Relaxed structures from a DFT study of H2S adsorbed on fluorinated monoclinic HfO2(001), with 7.6 bridging F per nm²

They can include metastable forms and reference structures, such as a clean host or a free molecule. Learned potentials proposed many of the starting structures, and made any amorphous part.

A slab (F16H2Hf32O56S), relaxed in r2SCAN+rVV10 with the first 28 atoms held:
107
Lattice="10.179 0 0 0 10.3684 0 0 0 27" pbc="T T F"
F 4.031 1.17 5
F 9.121 1.17 5
F 4.032 6.354 5
F 9.121 6.354 5
O 4.256 3.743 5.235
O 9.346 3.743 5.235
O 4.256 8.927 5.235
O 9.346 8.927 5.235
F 1.398 0.967 5.609
F 6.487 0.967 5.609
F 1.398 6.151 5.609
F 6.488 6.151 5.609
Hf 3.034 4.912 6.149
Hf 8.123 4.912 6.149
Hf 3.034 10.096 6.149
Hf 8.123 10.096 6.149
Hf 0.001 2.387 6.374
Hf 5.09 2.387 6.374
Hf 0.001 7.572 6.374
Hf 5.09 7.572 6.374
O 1.676 3.53 6.748
O 6.765 3.53 6.748
O 1.676 8.714 6.748
O 6.765 8.714 6.748
O 3.606 1.24 7.465
O 8.695 1.24 7.466
O 3.606 6.424 7.466
O 8.695 6.424 7.465
O 4.037 3.888 7.769
O 9.127 3.889 7.768
O 4.035 9.073 7.775
O 9.128 9.073 7.771
O 0.854 1.597 8.265
O 5.941 1.597 8.264
O 0.852 6.784 8.262
O 5.943 6.78 8.261
Hf 2.461 2.775 8.666
Hf 7.55 2.772 8.662
Hf 2.456 7.962 8.67
Hf 7.55 7.957 8.664
Hf 4.707 0.227 9.114
Hf 9.806 0.223 9.118
Hf 4.705 5.412 9.111
Hf 9.796 5.411 9.11
O 1.269 4.218 9.447
O 6.355 4.214 9.45
O 6.361 9.404 9.446
O 1.276 9.402 9.465
O 3.139 1.324 10.06
O 8.232 1.324 10.056
O 3.138 6.512 10.056
O 8.229 6.508 10.052
O 3.614 3.844 10.343
O 8.701 3.847 10.338
O 8.71 9.028 10.346
O 3.62 9.035 10.361
O 0.399 6.141 10.947
O 5.482 6.137 10.947
O 0.397 0.947 10.963
O 5.485 0.949 10.955
Hf 2.053 4.947 11.283
Hf 7.136 4.947 11.28
Hf 2.067 10.138 11.317
Hf 7.138 10.123 11.284
Hf 4.283 2.389 11.741
Hf 9.375 2.397 11.725
Hf 4.294 7.588 11.741
Hf 9.398 7.588 11.734
O 0.807 3.571 12.114
O 5.903 3.568 12.131
O 0.839 8.745 12.136
O 5.934 8.72 12.108
O 7.782 1.282 12.642
O 2.712 6.476 12.64
O 7.816 6.465 12.633
O 2.705 1.303 12.655
O 3.149 3.943 12.918
O 8.244 3.933 12.916
O 8.26 9.12 12.927
O 3.18 9.136 12.969
O 10.116 1.678 13.65
O 5.086 6.802 13.645
O 5.048 1.667 13.662
O 10.162 6.844 13.662
Hf 1.642 2.777 13.998
Hf 6.748 2.778 13.993
Hf 6.768 7.933 14
Hf 1.68 7.963 14.024
Hf 8.799 0.262 14.256
Hf 3.717 5.441 14.253
Hf 8.815 5.446 14.251
Hf 3.71 0.293 14.378
F 5.372 9.313 14.713
F 0.29 4.232 14.776
F 5.37 4.202 14.786
F 0.27 9.411 14.758
O 2.335 1.397 15.177
O 7.552 1.417 15.192
O 2.494 6.595 15.182
O 7.594 6.6 15.184
F 2.766 3.953 15.391
F 7.826 3.975 15.38
F 2.706 9.152 15.437
F 7.81 9.177 15.396
H 6.1 0.993 16.465
S 4.814 0.824 16.881
H 4.541 2.141 16.887

A slab (F16H2Hf32O56S), relaxed in r2SCAN+rVV10 with the first 28 atoms held:
107
Lattice="10.179 0 0 0 10.3684 0 0 0 27" pbc="T T F"
F 4.031 1.17 5
F 9.121 1.17 5
F 4.032 6.354 5
F 9.121 6.354 5
O 4.256 3.743 5.235
O 9.346 3.743 5.235
O 4.256 8.927 5.235
O 9.346 8.927 5.235
F 1.398 0.967 5.609
F 6.487 0.967 5.609
F 1.398 6.151 5.609
F 6.488 6.151 5.609
Hf 3.034 4.912 6.149
Hf 8.123 4.912 6.149
Hf 3.034 10.096 6.149
Hf 8.123 10.096 6.149
Hf 0.001 2.387 6.374
Hf 5.09 2.387 6.374
Hf 0.001 7.572 6.374
Hf 5.09 7.572 6.374
O 1.676 3.53 6.748
O 6.765 3.53 6.748
O 1.676 8.714 6.748
O 6.765 8.714 6.748
O 3.606 1.24 7.465
O 8.695 1.24 7.466
O 3.606 6.424 7.466
O 8.695 6.424 7.465
O 4.037 3.888 7.769
O 9.127 3.889 7.769
O 4.035 9.073 7.774
O 9.129 9.073 7.771
O 0.854 1.596 8.265
O 5.941 1.597 8.263
O 0.852 6.783 8.263
O 5.943 6.781 8.261
Hf 2.461 2.775 8.665
Hf 7.55 2.772 8.662
Hf 2.456 7.961 8.67
Hf 7.55 7.957 8.664
Hf 4.707 0.227 9.114
Hf 9.805 0.223 9.118
Hf 4.706 5.412 9.111
Hf 9.795 5.411 9.111
O 1.268 4.217 9.449
O 6.356 4.215 9.449
O 6.363 9.405 9.444
O 1.274 9.401 9.465
O 3.139 1.325 10.06
O 8.232 1.324 10.056
O 3.138 6.512 10.056
O 8.229 6.509 10.053
O 3.614 3.846 10.342
O 8.701 3.847 10.34
O 8.711 9.029 10.347
O 3.619 9.035 10.361
O 0.399 6.141 10.948
O 5.482 6.137 10.946
O 0.397 0.949 10.962
O 5.486 0.949 10.953
Hf 2.052 4.947 11.284
Hf 7.135 4.945 11.281
Hf 2.065 10.138 11.315
Hf 7.139 10.123 11.283
Hf 4.287 2.393 11.737
Hf 9.374 2.397 11.728
Hf 4.293 7.586 11.74
Hf 9.398 7.589 11.735
O 0.808 3.571 12.118
O 5.905 3.568 12.128
O 0.837 8.748 12.139
O 5.933 8.719 12.104
O 7.784 1.281 12.64
O 2.709 6.476 12.643
O 7.817 6.464 12.633
O 2.708 1.302 12.655
O 3.151 3.942 12.917
O 8.243 3.932 12.922
O 8.258 9.118 12.929
O 3.177 9.136 12.969
O 5.085 6.803 13.641
O 5.052 1.667 13.651
O 10.12 1.673 13.655
O 10.165 6.845 13.666
Hf 1.644 2.777 13.999
Hf 6.747 2.777 14.008
Hf 6.768 7.931 13.994
Hf 1.678 7.968 14.029
Hf 8.791 0.267 14.259
Hf 3.715 5.442 14.254
Hf 8.815 5.445 14.253
Hf 3.719 0.296 14.358
F 5.368 9.312 14.701
F 0.286 4.229 14.776
F 5.369 4.211 14.777
F 0.27 9.411 14.77
O 2.356 1.402 15.181
O 7.547 1.417 15.189
O 2.502 6.609 15.187
O 7.593 6.603 15.184
F 2.748 3.965 15.386
F 7.829 3.981 15.387
F 2.72 9.165 15.446
F 7.801 9.175 15.401
S 4.839 1.039 16.829
H 5.787 0.102 17.001
H 3.903 0.36 17.516

A slab (F16H2Hf32O56S), relaxed in r2SCAN+rVV10 with the first 28 atoms held:
107
Lattice="10.179 0 0 0 10.3684 0 0 0 27" pbc="T T F"
F 4.031 1.17 5
F 9.121 1.17 5
F 4.032 6.354 5
F 9.121 6.354 5
O 4.256 3.743 5.235
O 9.346 3.743 5.235
O 4.256 8.927 5.235
O 9.346 8.927 5.235
F 1.398 0.967 5.609
F 6.487 0.967 5.609
F 1.398 6.151 5.609
F 6.488 6.151 5.609
Hf 3.034 4.912 6.149
Hf 8.123 4.912 6.149
Hf 3.034 10.096 6.149
Hf 8.123 10.096 6.149
Hf 0.001 2.387 6.374
Hf 5.09 2.387 6.374
Hf 0.001 7.572 6.374
Hf 5.09 7.572 6.374
O 1.676 3.53 6.748
O 6.765 3.53 6.748
O 1.676 8.714 6.748
O 6.765 8.714 6.748
O 3.606 1.24 7.465
O 8.695 1.24 7.466
O 3.606 6.424 7.466
O 8.695 6.424 7.465
O 4.037 3.888 7.769
O 9.127 3.889 7.769
O 4.035 9.073 7.774
O 9.128 9.073 7.771
O 0.854 1.596 8.265
O 5.941 1.597 8.263
O 0.852 6.783 8.263
O 5.943 6.781 8.261
Hf 2.461 2.775 8.666
Hf 7.55 2.772 8.662
Hf 2.456 7.961 8.67
Hf 7.55 7.957 8.664
Hf 4.707 0.227 9.114
Hf 9.805 0.223 9.118
Hf 4.706 5.412 9.111
Hf 9.795 5.411 9.111
O 1.268 4.217 9.449
O 6.356 4.215 9.449
O 6.362 9.405 9.445
O 1.274 9.401 9.465
O 3.139 1.325 10.06
O 8.232 1.324 10.056
O 3.138 6.512 10.056
O 8.229 6.509 10.053
O 3.614 3.846 10.342
O 8.701 3.847 10.34
O 8.711 9.029 10.347
O 3.619 9.035 10.361
O 0.399 6.142 10.948
O 5.482 6.137 10.946
O 0.397 0.949 10.962
O 5.486 0.949 10.953
Hf 2.052 4.947 11.284
Hf 7.136 4.945 11.281
Hf 2.065 10.138 11.315
Hf 7.139 10.123 11.284
Hf 4.287 2.393 11.737
Hf 9.374 2.397 11.728
Hf 4.293 7.586 11.74
Hf 9.398 7.589 11.735
O 0.808 3.571 12.118
O 5.905 3.567 12.128
O 0.837 8.748 12.139
O 5.933 8.72 12.105
O 7.785 1.282 12.64
O 2.709 6.476 12.643
O 7.817 6.464 12.633
O 2.707 1.302 12.654
O 3.151 3.942 12.917
O 8.243 3.932 12.921
O 8.258 9.118 12.929
O 3.177 9.136 12.969
O 5.085 6.803 13.642
O 5.052 1.667 13.651
O 10.119 1.675 13.656
O 10.164 6.845 13.666
Hf 1.645 2.777 14
Hf 6.748 2.777 14.006
Hf 6.768 7.931 13.995
Hf 1.678 7.968 14.029
Hf 8.792 0.266 14.259
Hf 3.716 5.442 14.254
Hf 8.815 5.445 14.253
Hf 3.719 0.295 14.357
F 5.369 9.313 14.705
F 0.287 4.23 14.776
F 5.371 4.211 14.776
F 0.271 9.411 14.769
O 2.355 1.4 15.18
O 7.543 1.413 15.187
O 2.502 6.609 15.187
O 7.593 6.602 15.184
F 2.75 3.964 15.386
F 7.83 3.978 15.387
F 2.719 9.165 15.445
F 7.804 9.174 15.401
S 4.839 1.037 16.829
H 5.8 0.111 16.986
H 3.915 0.346 17.52
